Relaxed structures from a DFT study of Si on O's site in HfZrO4 (P21)

They can include metastable forms and reference structures, such as a clean host or a free molecule. Learned potentials proposed many of the starting structures, and made any amorphous part.

A periodic cell (Hf32O127SiZr32, charge +2), relaxed in r2SCAN:
192
Lattice="10.1016 -10.1551 -0.0009 -10.1016 -10.1551 0.0009 -10.097 0 -10.5312" pbc="T T T"
Hf -13.981 -15.252 -10.384
Hf -8.964 -15.157 -10.409
Hf -19.095 -10.22 -10.431
Hf -13.955 -10.161 -10.377
Hf -3.879 -10.15 -10.367
Hf -8.926 -10.151 -10.348
Hf -13.984 -5.077 -10.344
Hf -8.93 -5.054 -10.343
O -7.894 -16.951 -9.853
O -2.878 -6.912 -9.852
O -7.908 -1.79 -9.866
O -7.904 -11.972 -9.822
O -2.899 -11.977 -9.847
O -12.927 -11.944 -9.822
O -12.957 -6.891 -9.821
O -7.9 -6.863 -9.831
O -10.13 -18.996 -9.293
O -5.272 -13.96 -9.316
O -10.299 -13.903 -9.317
O -15.364 -8.923 -9.303
O -10.304 -8.868 -9.329
O -5.243 -8.878 -9.328
O -10.29 -3.789 -9.32
O -5.228 -3.823 -9.345
O -10.403 -16.4 -9.223
O -15.271 -11.482 -9.157
O -0.314 -11.449 -9.229
O -5.235 -16.512 -9.109
O -10.27 -11.392 -9.11
O -5.245 -11.411 -9.132
O -10.283 -6.33 -9.131
O -5.243 -6.34 -9.13
O -12.999 -14.553 -8.622
O -8.01 -14.61 -8.569
O -2.898 -14.525 -8.603
O -13.035 -9.472 -8.576
O -7.941 -9.442 -8.607
O -2.881 -9.441 -8.619
O -7.929 -4.334 -8.618
Zr -8.905 -17.362 -8.112
Zr -13.906 -12.751 -8.069
Zr -3.884 -12.681 -8.072
Zr -13.942 -7.593 -8.056
Zr -8.914 -7.599 -8.061
Zr -3.879 -7.587 -8.07
Zr -8.904 -2.431 -8.069
Zr -8.922 -12.667 -8.045
Zr -1.243 -10.201 -7.76
Zr -11.31 -15.17 -7.706
Zr -6.218 -15.186 -7.718
Zr -16.049 -10.275 -7.74
Zr -11.276 -10.135 -7.728
Zr -6.23 -10.135 -7.726
Zr -6.249 -5.052 -7.737
Zr -11.255 -5.037 -7.74
Si 1.619 -9.636 -7.644
O -12.224 -12.008 -7.196
O -7.193 -11.991 -7.192
O -2.168 -11.992 -7.19
O -12.25 -6.901 -7.188
O -7.204 -6.904 -7.189
O -2.149 -6.901 -7.191
O -7.066 -1.964 -7.223
O -7.18 -16.993 -7.123
O 0.322 -8.911 -6.77
O -4.857 -13.942 -6.652
O -9.92 -8.868 -6.664
O -4.851 -8.876 -6.664
O -9.898 -3.776 -6.667
O -4.854 -3.807 -6.653
O -9.919 -13.938 -6.646
O -15.009 -8.867 -6.612
O -4.826 -16.472 -6.46
O -14.87 -11.413 -6.48
O -9.898 -11.399 -6.457
O -4.848 -11.404 -6.461
O -9.903 -6.326 -6.47
O -4.846 -6.34 -6.462
O -9.949 -16.455 -6.446
O 0.147 -11.426 -6.388
O 2.665 -9.638 -6.213
O -7.245 -14.469 -5.953
O -2.188 -14.493 -5.967
O -12.308 -9.402 -5.959
O -7.245 -9.409 -5.956
O -2.154 -9.395 -5.972
O -2.22 -4.312 -5.965
O -7.23 -4.367 -5.93
Hf -6.17 -17.677 -5.403
Hf -11.266 -12.672 -5.421
Hf -6.219 -12.669 -5.427
Hf -1.19 -12.728 -5.414
Hf -11.269 -7.598 -5.436
Hf -6.222 -7.606 -5.435
Hf -1.226 -7.581 -5.414
Hf -6.222 -2.572 -5.43
Hf -8.922 -15.207 -5.08
Hf -3.863 -15.199 -5.091
Hf -8.924 -10.14 -5.088
Hf -3.873 -10.136 -5.093
Hf -8.93 -5.075 -5.097
Hf -3.896 -5.065 -5.089
Hf -13.952 -10.135 -5.049
Hf 1.108 -10.256 -4.9
O -2.855 -17.02 -4.554
O -7.902 -11.944 -4.562
O -2.847 -11.935 -4.559
O -7.903 -6.884 -4.559
O -2.845 -6.861 -4.553
O 2.199 -6.89 -4.575
O -2.844 -1.774 -4.553
O 2.196 -12.001 -4.533
O -0.194 -13.964 -4.052
O -5.248 -13.942 -4.058
O -10.304 -8.877 -4.064
O -5.245 -8.871 -4.058
O -0.219 -8.883 -4.067
O 4.816 -8.872 -4.069
O -0.2 -3.799 -4.062
O -5.251 -3.808 -4.047
O -5.244 -16.481 -3.885
O -0.192 -16.498 -3.872
O -10.285 -11.416 -3.865
O -5.231 -11.395 -3.854
O 4.863 -11.415 -3.878
O -5.224 -6.341 -3.851
O -0.178 -6.341 -3.859
O -0.182 -11.447 -3.784
O 2.187 -9.438 -3.375
O -2.914 -19.583 -3.321
O 2.147 -14.559 -3.316
O -7.952 -14.528 -3.34
O -2.892 -14.509 -3.345
O -7.951 -9.453 -3.309
O -2.898 -9.434 -3.338
O -2.894 -4.363 -3.343
Zr -3.87 -17.741 -2.791
Zr -8.922 -12.686 -2.807
Zr -3.877 -12.669 -2.793
Zr -8.92 -7.597 -2.801
Zr -3.884 -7.607 -2.775
Zr 1.179 -7.588 -2.789
Zr -3.875 -2.535 -2.795
Zr 1.205 -12.732 -2.746
Zr -6.244 -15.212 -2.462
Zr -1.195 -15.231 -2.473
Zr -11.295 -10.144 -2.477
Zr -6.243 -10.148 -2.452
Zr -6.231 -5.082 -2.451
Zr -1.189 -5.07 -2.464
Zr -1.212 -10.135 -2.43
Zr 3.892 -10.141 -2.446
O -2.159 -17.066 -1.909
O -7.213 -11.981 -1.923
O -2.179 -11.959 -1.905
O 2.895 -11.967 -1.915
O -7.196 -6.936 -1.908
O -2.159 -6.918 -1.921
O 2.893 -6.909 -1.931
O -2.171 -1.828 -1.926
O -4.874 -13.959 -1.411
O 0.154 -13.961 -1.396
O -9.936 -8.887 -1.411
O -4.889 -8.884 -1.379
O 0.185 -8.88 -1.405
O 5.246 -8.875 -1.398
O -4.875 -3.805 -1.385
O 0.169 -3.8 -1.403
O -4.867 -16.496 -1.219
O 0.208 -16.497 -1.22
O -9.918 -11.426 -1.238
O -4.864 -11.423 -1.193
O 0.195 -11.422 -1.175
O 5.245 -11.41 -1.21
O -4.861 -6.345 -1.179
O 0.202 -6.333 -1.201
O -2.21 -14.486 -0.702
O 2.827 -14.45 -0.708
O -2.199 -9.4 -0.683
O 2.849 -9.412 -0.705
O 7.926 -9.433 -0.674
O -2.212 -4.365 -0.694
O 2.843 -4.334 -0.715
O -7.28 -9.421 -0.584
Hf -1.169 -17.769 -0.171
Hf -6.228 -12.721 -0.178
Hf -1.178 -12.675 -0.163
Hf 3.879 -12.677 -0.167
Hf -1.16 -7.591 -0.165
Hf 3.866 -7.611 -0.162
Hf -1.212 -2.56 -0.179
Hf -6.231 -7.615 -0.145

A periodic cell (Hf32O127SiZr32, charge +4), relaxed in r2SCAN:
192
Lattice="10.1016 -10.1551 -0.0009 -10.1016 -10.1551 0.0009 -10.097 0 -10.5312" pbc="T T T"
Hf -19.349 -10.175 -10.491
Hf -13.958 -15.255 -10.366
Hf -8.932 -15.224 -10.356
Hf -13.901 -10.159 -10.411
Hf -8.93 -10.156 -10.353
Hf -3.868 -10.156 -10.35
Hf -8.941 -5.084 -10.36
Hf -13.972 -5.068 -10.346
O -17.877 -11.709 -9.921
O -7.909 -17.092 -9.789
O -7.907 -11.962 -9.825
O -2.847 -11.968 -9.822
O -13.016 -11.948 -9.829
O -12.956 -6.903 -9.819
O -2.84 -6.869 -9.819
O -7.879 -6.84 -9.811
Si -16.865 -10.283 -9.594
O -15.305 -13.937 -9.356
O -10.179 -19.002 -9.269
O -5.247 -13.973 -9.314
O -10.298 -13.948 -9.326
O -15.546 -8.975 -9.341
O -10.32 -8.878 -9.316
O -5.23 -8.879 -9.31
O -10.273 -3.784 -9.317
O -15.535 -11.342 -9.247
O -10.301 -16.469 -9.124
O -5.223 -16.529 -9.138
O -10.306 -11.417 -9.127
O -5.222 -11.42 -9.122
O -0.145 -11.409 -9.147
O -10.274 -6.33 -9.129
O -5.216 -6.333 -9.12
O -7.88 -4.245 -8.663
O -7.963 -14.567 -8.592
O -12.994 -14.503 -8.599
O -2.876 -14.531 -8.613
O -13.085 -9.472 -8.598
O -7.946 -9.443 -8.604
O -2.857 -9.433 -8.607
Zr -13.94 -12.723 -8.05
Zr -8.92 -12.683 -8.065
Zr -3.866 -12.681 -8.053
Zr -8.913 -7.614 -8.053
Zr -8.968 -17.635 -7.997
Zr -13.922 -7.592 -8.038
Zr -3.863 -7.607 -8.046
Zr -8.917 -2.533 -8.011
Zr -11.291 -15.188 -7.719
Zr -6.23 -15.219 -7.729
Zr -11.281 -10.141 -7.721
Zr -6.231 -10.149 -7.729
Zr -1.196 -10.143 -7.692
Zr -11.269 -5.057 -7.733
Zr -6.231 -5.079 -7.737
Zr -16.244 -10.137 -7.25
O -7.178 -17.123 -7.183
O -12.261 -12.006 -7.197
O -7.203 -11.994 -7.194
O -2.138 -11.98 -7.188
O -12.26 -6.91 -7.183
O -7.213 -6.89 -7.175
O -2.139 -6.899 -7.177
O -7.216 -1.805 -7.117
O -4.857 -13.956 -6.674
O -9.917 -13.949 -6.657
O -9.916 -8.875 -6.664
O -4.856 -8.885 -6.658
O 0.233 -8.879 -6.674
O -9.891 -3.79 -6.675
O -4.885 -3.812 -6.677
O -9.889 -16.476 -6.474
O -4.848 -16.469 -6.472
O -9.911 -11.403 -6.473
O -4.846 -11.421 -6.465
O 0.197 -11.418 -6.453
O -14.862 -8.826 -6.518
O -9.912 -6.333 -6.46
O -4.848 -6.346 -6.461
O -14.905 -11.455 -6.421
O -7.236 -14.511 -5.975
O -2.176 -14.487 -5.974
O -2.174 -9.41 -5.952
O -7.259 -4.351 -5.965
O -2.209 -4.327 -5.962
O -12.27 -9.436 -5.945
O -7.247 -9.408 -5.949
O 2.798 -9.334 -5.902
Hf -6.217 -12.703 -5.452
Hf -6.185 -17.683 -5.365
Hf -11.267 -12.685 -5.431
Hf -1.169 -12.701 -5.424
Hf -11.262 -7.613 -5.419
Hf -6.217 -7.614 -5.433
Hf -1.174 -7.603 -5.425
Hf -6.244 -2.61 -5.373
Hf -8.919 -15.214 -5.087
Hf -3.847 -15.218 -5.106
Hf -8.921 -10.158 -5.097
Hf -3.87 -10.152 -5.105
Hf -8.933 -5.084 -5.081
Hf -3.865 -5.097 -5.084
Hf 1.121 -10.169 -5.033
Hf -13.919 -10.144 -5.005
O -2.846 -17.039 -4.555
O -7.892 -11.95 -4.576
O -2.837 -11.954 -4.569
O -2.846 -6.889 -4.554
O 2.202 -11.953 -4.543
O -7.898 -6.881 -4.543
O 2.221 -6.84 -4.541
O -2.819 -1.772 -4.53
O -5.231 -13.964 -4.081
O -0.185 -13.96 -4.059
O -10.284 -8.883 -4.06
O -5.243 -8.896 -4.066
O -0.215 -8.883 -4.052
O -5.24 -3.834 -4.051
O -0.196 -3.805 -4.071
O 4.835 -8.871 -4.012
O -5.211 -16.487 -3.871
O -0.186 -16.498 -3.859
O -10.272 -11.426 -3.871
O -5.219 -11.429 -3.883
O -0.183 -11.423 -3.85
O -5.232 -6.365 -3.851
O -0.173 -6.35 -3.879
O 4.873 -11.431 -3.846
O -7.941 -14.516 -3.359
O -2.896 -19.58 -3.301
O -2.873 -14.524 -3.348
O 2.169 -14.53 -3.336
O -7.937 -9.465 -3.268
O -2.912 -9.469 -3.321
O 2.139 -9.466 -3.321
O -2.891 -4.38 -3.338
Zr -3.877 -17.741 -2.768
Zr -8.917 -12.709 -2.829
Zr -3.832 -12.694 -2.827
Zr 1.191 -12.692 -2.774
Zr -8.919 -7.595 -2.818
Zr -3.862 -7.623 -2.791
Zr 1.19 -7.617 -2.785
Zr -3.883 -2.546 -2.779
Zr -6.248 -15.259 -2.51
Zr -1.173 -15.221 -2.459
Zr -11.311 -10.177 -2.51
Zr -6.194 -10.199 -2.549
Zr -1.176 -10.146 -2.463
Zr -6.227 -5.071 -2.465
Zr -1.18 -5.09 -2.489
Zr 3.872 -10.147 -2.439
O -7.202 -12.013 -1.959
O -2.153 -17.068 -1.893
O -2.163 -11.975 -1.901
O 2.899 -12.004 -1.906
O -7.207 -6.946 -1.884
O -2.149 -6.925 -1.921
O 2.91 -6.932 -1.926
O -2.186 -1.841 -1.919
O -4.869 -13.993 -1.444
O 0.181 -13.962 -1.382
O -9.928 -8.892 -1.422
O -4.943 -8.883 -1.371
O 0.18 -8.883 -1.388
O 5.268 -8.887 -1.37
O -4.872 -3.807 -1.387
O 0.181 -3.826 -1.408
O -4.858 -16.5 -1.199
O 0.205 -16.511 -1.193
O -4.851 -11.44 -1.228
O 0.191 -11.423 -1.193
O 5.244 -11.421 -1.182
O -4.827 -6.323 -1.208
O 0.21 -6.348 -1.204
O 0.13 -1.325 -1.24
O -2.205 -14.485 -0.696
O 2.863 -14.536 -0.682
O 7.98 -9.458 -0.651
O -2.195 -9.399 -0.7
O 2.853 -9.411 -0.684
O -2.198 -4.368 -0.699
O 2.836 -4.36 -0.741
O -7.257 -9.538 -0.489
Hf -6.181 -12.84 -0.292
Hf -1.19 -17.745 -0.163
Hf -1.172 -12.689 -0.163
Hf 3.878 -12.697 -0.155
Hf -1.153 -7.598 -0.172
Hf 3.882 -7.622 -0.151
Hf -6.194 -7.487 -0.171
Hf -1.239 -2.61 -0.182

A periodic cell (Hf32O127SiZr32, charge -1, atomic moments summing to 0.6 μB), relaxed in r2SCAN:
192
Lattice="10.1016 -10.1551 -0.0009 -10.1016 -10.1551 0.0009 -10.097 0 -10.5312" pbc="T T T"
Hf -19.169 -10.171 -10.491
Hf -13.981 -15.231 -10.371
Hf -8.948 -15.179 -10.381
Hf -13.959 -10.155 -10.366
Hf -3.859 -10.152 -10.352
Hf -8.922 -10.137 -10.356
Hf -13.991 -5.075 -10.347
Hf -8.922 -5.052 -10.345
O -7.984 -1.897 -9.957
O -2.932 -12.015 -9.883
O -2.879 -6.881 -9.853
O -7.906 -16.979 -9.824
O -12.926 -11.945 -9.83
O -7.898 -11.948 -9.838
O -12.953 -6.878 -9.831
O -7.904 -6.88 -9.84
O -0.276 -8.798 -9.393
O -5.26 -13.958 -9.324
O -10.293 -13.904 -9.331
O -0.387 -11.454 -9.288
O -15.322 -8.89 -9.302
O -10.295 -8.864 -9.327
O -5.24 -8.877 -9.322
O -10.29 -3.796 -9.322
O -5.233 -3.812 -9.341
O -10.358 -16.404 -9.191
O -5.241 -16.5 -9.116
O -15.283 -11.458 -9.15
O -10.27 -11.39 -9.129
O -5.248 -11.412 -9.122
O -10.283 -6.33 -9.13
O -5.231 -6.339 -9.119
O -12.989 -14.531 -8.622
O -7.964 -14.526 -8.601
O -2.892 -14.535 -8.603
O -12.996 -9.453 -8.591
O -2.873 -9.466 -8.615
O -7.943 -9.444 -8.602
O -7.935 -4.391 -8.612
Zr -8.952 -17.541 -8.07
Zr -13.935 -12.73 -8.063
Zr -8.912 -12.661 -8.063
Zr -3.851 -12.67 -8.07
Si 1.837 -9.858 -8.128
Zr -13.942 -7.572 -8.059
Zr -8.908 -7.589 -8.067
Zr -3.849 -7.616 -8.064
Zr -8.873 -2.419 -8.097
Zr -1.085 -10.137 -7.772
Zr -11.29 -15.178 -7.716
Zr -6.231 -15.2 -7.72
Zr -16.017 -10.223 -7.65
Zr -11.273 -10.132 -7.729
Zr -6.224 -10.134 -7.732
Zr -11.243 -5.023 -7.735
Zr -6.239 -5.046 -7.723
O -12.226 -12.006 -7.204
O -7.197 -11.977 -7.192
O -2.152 -11.983 -7.207
O -12.233 -6.902 -7.194
O -7.193 -6.919 -7.196
O -2.15 -6.885 -7.194
O -7.009 -2.118 -7.234
O -7.218 -17.004 -7.14
O -9.91 -13.929 -6.665
O -4.862 -13.94 -6.665
O -9.904 -8.862 -6.674
O -4.859 -8.879 -6.665
O -9.876 -3.772 -6.662
O -14.845 -8.834 -6.573
O 0.229 -8.804 -6.611
O -4.814 -3.842 -6.649
O -4.844 -16.471 -6.476
O -9.89 -11.398 -6.475
O -4.847 -11.404 -6.462
O -4.839 -6.358 -6.457
O -9.893 -6.323 -6.47
O -9.943 -16.436 -6.446
O -14.848 -11.47 -6.402
O 0.146 -11.42 -6.416
O -7.25 -14.462 -5.958
O -2.186 -14.489 -5.971
O -7.24 -9.409 -5.958
O -2.178 -9.394 -5.982
O -2.198 -4.319 -5.956
O -12.257 -9.435 -5.942
O -7.192 -4.433 -5.903
O 3.009 -9.448 -5.79
Hf -6.21 -17.759 -5.414
Hf -11.264 -12.67 -5.436
Hf -6.213 -12.668 -5.435
Hf -1.178 -12.686 -5.437
Hf -11.27 -7.598 -5.442
Hf -6.217 -7.604 -5.437
Hf -1.175 -7.609 -5.426
Hf -6.208 -2.58 -5.425
Hf -8.916 -15.215 -5.087
Hf -3.871 -15.215 -5.105
Hf -8.922 -10.136 -5.103
Hf -3.855 -10.132 -5.109
Hf 1.217 -10.142 -5.088
Hf -8.927 -5.061 -5.101
Hf -3.873 -5.085 -5.09
Hf -13.946 -10.126 -5.041
O -2.85 -17.019 -4.575
O 2.203 -11.974 -4.598
O -7.897 -11.941 -4.572
O -2.847 -11.932 -4.567
O -7.905 -6.886 -4.561
O -2.852 -6.879 -4.553
O 2.205 -6.868 -4.553
O -2.818 -1.776 -4.536
O -5.244 -13.941 -4.069
O -0.196 -13.944 -4.061
O -10.29 -8.868 -4.08
O -5.241 -8.874 -4.063
O -0.191 -8.872 -4.051
O -0.19 -3.796 -4.072
O 4.873 -8.849 -4
O -5.232 -3.817 -4.044
O -5.225 -16.474 -3.868
O -0.186 -16.482 -3.877
O -10.279 -11.413 -3.894
O -5.23 -11.4 -3.863
O -0.174 -6.338 -3.854
O -0.16 -11.406 -3.848
O 4.88 -11.408 -3.849
O -5.233 -6.345 -3.847
O -2.89 -14.5 -3.354
O -2.887 -19.562 -3.339
O -7.944 -14.521 -3.341
O 2.153 -14.528 -3.329
O 2.135 -9.465 -3.298
O -7.949 -9.447 -3.33
O -2.892 -9.441 -3.339
O -2.885 -4.369 -3.341
Zr -3.884 -17.735 -2.787
Zr -8.921 -12.684 -2.816
Zr -3.872 -12.664 -2.802
Zr 1.195 -12.67 -2.803
Zr -8.919 -7.589 -2.813
Zr -3.877 -7.612 -2.784
Zr 1.186 -7.603 -2.785
Zr -3.88 -2.533 -2.793
Zr -6.235 -15.215 -2.47
Zr -1.182 -15.198 -2.481
Zr -11.304 -10.15 -2.505
Zr -6.243 -10.145 -2.459
Zr -1.169 -10.132 -2.474
Zr 3.879 -10.129 -2.455
Zr -6.239 -5.075 -2.451
Zr -1.183 -5.079 -2.469
O -2.168 -17.021 -1.949
O -7.197 -11.991 -1.95
O -2.158 -11.97 -1.929
O 2.898 -11.981 -1.928
O -7.208 -6.921 -1.907
O -2.156 -6.921 -1.923
O 2.908 -6.915 -1.928
O -2.186 -1.825 -1.93
O -9.967 -8.867 -1.456
O -4.869 -13.952 -1.413
O 0.18 -13.938 -1.406
O -4.893 -8.885 -1.385
O 0.181 -8.872 -1.388
O 5.241 -8.868 -1.381
O -4.872 -3.807 -1.391
O 0.175 -3.814 -1.41
O -9.945 -11.451 -1.297
O -4.86 -16.484 -1.204
O 0.209 -16.477 -1.224
O -4.859 -11.416 -1.199
O 0.201 -11.404 -1.198
O 5.233 -11.406 -1.202
O -4.87 -6.352 -1.177
O 0.201 -6.339 -1.193
O -2.201 -14.478 -0.703
O 2.842 -14.471 -0.701
O -7.302 -9.418 -0.657
O -2.199 -9.406 -0.696
O 2.858 -9.407 -0.685
O 7.887 -9.412 -0.731
O -2.212 -4.378 -0.702
O 2.863 -4.357 -0.711
Hf -1.202 -17.729 -0.201
Hf -6.239 -12.705 -0.174
Hf -1.168 -12.668 -0.177
Hf 3.883 -12.678 -0.166
Hf -1.167 -7.6 -0.165
Hf 3.881 -7.606 -0.156
Hf -1.212 -2.564 -0.192
Hf -6.252 -7.634 -0.137

A periodic cell (Hf32O127SiZr32, charge +1, atomic moments summing to 0.7 μB), relaxed in r2SCAN:
192
Lattice="10.1016 -10.1551 -0.0009 -10.1016 -10.1551 0.0009 -10.097 0 -10.5312" pbc="T T T"
Hf -13.983 -15.245 -10.382
Hf -8.959 -15.157 -10.405
Hf -19.118 -10.187 -10.386
Hf -13.944 -10.162 -10.384
Hf -3.87 -10.15 -10.36
Hf -8.922 -10.144 -10.349
Hf -13.983 -5.073 -10.346
Hf -8.926 -5.048 -10.34
O -7.903 -16.956 -9.85
O -2.907 -11.987 -9.86
O -2.883 -6.903 -9.856
O -7.92 -1.783 -9.868
O -7.899 -11.961 -9.825
O -12.913 -11.94 -9.82
O -12.949 -6.878 -9.826
O -7.898 -6.864 -9.833
O -10.256 -18.966 -9.327
O -5.266 -13.958 -9.319
O -10.296 -13.897 -9.319
O -15.321 -8.904 -9.33
O -10.297 -8.863 -9.33
O -5.239 -8.878 -9.329
O -10.288 -3.789 -9.322
O -5.231 -3.825 -9.344
O -10.395 -16.39 -9.224
O -15.259 -11.494 -9.184
O -0.337 -11.453 -9.236
O -5.237 -16.508 -9.112
O -10.263 -11.388 -9.113
O -5.244 -11.411 -9.126
O -10.279 -6.328 -9.131
O -5.239 -6.343 -9.129
O -7.994 -14.575 -8.585
O -12.996 -14.547 -8.622
O -2.895 -14.526 -8.603
O -13.012 -9.462 -8.585
O -2.876 -9.456 -8.612
O -7.938 -9.44 -8.604
O -7.928 -4.341 -8.617
Zr -8.932 -17.413 -8.114
Zr -13.912 -12.744 -8.064
Zr -3.867 -12.674 -8.069
Zr -13.938 -7.587 -8.061
Zr -8.911 -7.596 -8.062
Zr -3.866 -7.599 -8.072
Zr -8.896 -2.418 -8.063
Zr -8.916 -12.663 -8.05
Zr -16.009 -10.257 -7.764
Zr -1.174 -10.175 -7.764
Zr -11.303 -15.169 -7.71
Zr -6.223 -15.186 -7.724
Zr -11.273 -10.134 -7.728
Zr -6.225 -10.134 -7.727
Si 1.74 -9.682 -7.671
Zr -6.246 -5.051 -7.736
Zr -11.251 -5.032 -7.74
O -12.221 -12.008 -7.198
O -7.193 -11.985 -7.189
O -2.162 -11.986 -7.195
O -12.244 -6.9 -7.191
O -7.2 -6.909 -7.191
O -2.142 -6.902 -7.198
O -7.062 -1.998 -7.217
O -7.201 -16.991 -7.139
O -9.913 -13.938 -6.651
O -4.859 -13.938 -6.656
O -9.914 -8.867 -6.665
O -4.848 -8.877 -6.665
O 0.367 -8.911 -6.733
O -9.894 -3.78 -6.665
O -4.844 -3.822 -6.655
O -14.961 -8.849 -6.605
O -4.841 -16.469 -6.466
O -9.893 -11.399 -6.456
O -4.846 -11.402 -6.459
O -9.899 -6.327 -6.471
O -4.84 -6.347 -6.462
O -9.947 -16.457 -6.449
O -14.867 -11.448 -6.441
O 0.137 -11.437 -6.381
O 2.719 -9.572 -6.145
O -7.246 -14.465 -5.956
O -2.192 -14.495 -5.97
O -12.294 -9.412 -5.955
O -7.241 -9.409 -5.954
O -2.141 -9.391 -5.975
O -2.212 -4.314 -5.964
O -7.22 -4.384 -5.924
Hf -6.187 -17.703 -5.427
Hf -11.263 -12.67 -5.422
Hf -6.216 -12.665 -5.429
Hf -1.194 -12.723 -5.42
Hf -11.27 -7.599 -5.438
Hf -6.219 -7.604 -5.435
Hf -1.213 -7.584 -5.418
Hf -6.218 -2.565 -5.433
Hf -8.919 -15.208 -5.084
Hf -3.871 -15.204 -5.097
Hf -13.956 -10.138 -5.058
Hf -8.922 -10.137 -5.088
Hf -3.861 -10.131 -5.101
Hf -8.927 -5.071 -5.099
Hf -3.892 -5.065 -5.092
Hf 1.118 -10.225 -4.932
O -2.859 -17.02 -4.568
O -7.898 -11.941 -4.561
O -2.849 -11.931 -4.561
O -7.902 -6.884 -4.559
O -2.841 -6.863 -4.558
O 2.199 -6.887 -4.575
O 2.2 -11.983 -4.54
O -2.832 -1.776 -4.546
O -0.192 -13.958 -4.053
O -5.249 -13.94 -4.06
O -10.299 -8.873 -4.065
O -5.239 -8.87 -4.063
O -0.217 -8.874 -4.06
O 4.812 -8.875 -4.07
O -0.195 -3.795 -4.064
O -5.244 -3.807 -4.047
O -5.248 -16.485 -3.889
O -0.192 -16.493 -3.876
O -10.279 -11.411 -3.863
O -5.231 -11.391 -3.858
O 4.873 -11.414 -3.861
O -5.222 -6.34 -3.852
O -0.175 -6.336 -3.859
O -0.179 -11.435 -3.794
O -2.893 -14.503 -3.352
O 2.174 -9.438 -3.357
O -2.911 -19.577 -3.331
O -7.951 -14.525 -3.341
O 2.151 -14.548 -3.32
O -7.949 -9.448 -3.31
O -2.894 -9.433 -3.341
O -2.89 -4.364 -3.344
Zr -3.877 -17.743 -2.799
Zr -8.92 -12.677 -2.801
Zr -3.878 -12.664 -2.796
Zr 1.205 -12.716 -2.76
Zr -8.922 -7.592 -2.801
Zr -3.88 -7.606 -2.778
Zr 1.183 -7.584 -2.789
Zr -3.871 -2.531 -2.793
Zr -6.241 -15.21 -2.465
Zr -1.194 -15.219 -2.479
Zr -11.294 -10.137 -2.475
Zr -6.245 -10.146 -2.452
Zr -6.23 -5.076 -2.454
Zr -1.186 -5.066 -2.465
Zr -1.2 -10.13 -2.438
Zr 3.889 -10.139 -2.45
O -2.17 -17.049 -1.93
O -7.205 -11.983 -1.926
O -2.175 -11.957 -1.909
O 2.896 -11.969 -1.915
O -7.197 -6.93 -1.909
O -2.155 -6.915 -1.925
O 2.895 -6.905 -1.929
O -2.164 -1.824 -1.928
O -4.874 -13.953 -1.411
O 0.162 -13.952 -1.399
O -9.94 -8.874 -1.412
O -4.892 -8.882 -1.391
O 0.189 -8.873 -1.402
O 5.24 -8.871 -1.402
O -4.872 -3.804 -1.389
O 0.172 -3.793 -1.404
O -4.868 -16.49 -1.218
O 0.205 -16.485 -1.227
O -9.914 -11.41 -1.229
O -4.859 -11.418 -1.203
O 0.198 -11.413 -1.181
O 5.244 -11.407 -1.206
O -4.861 -6.345 -1.18
O 0.204 -6.327 -1.199
O -2.207 -14.482 -0.704
O 2.834 -14.455 -0.708
O -2.194 -9.393 -0.691
O 2.852 -9.408 -0.7
O 7.906 -9.419 -0.697
O -2.21 -4.363 -0.699
O 2.845 -4.331 -0.714
O -7.287 -9.42 -0.581
Hf -1.182 -17.751 -0.184
Hf -6.232 -12.709 -0.174
Hf -1.172 -12.672 -0.167
Hf 3.884 -12.675 -0.165
Hf -1.157 -7.586 -0.166
Hf 3.872 -7.609 -0.162
Hf -1.206 -2.554 -0.181
Hf -6.237 -7.616 -0.145
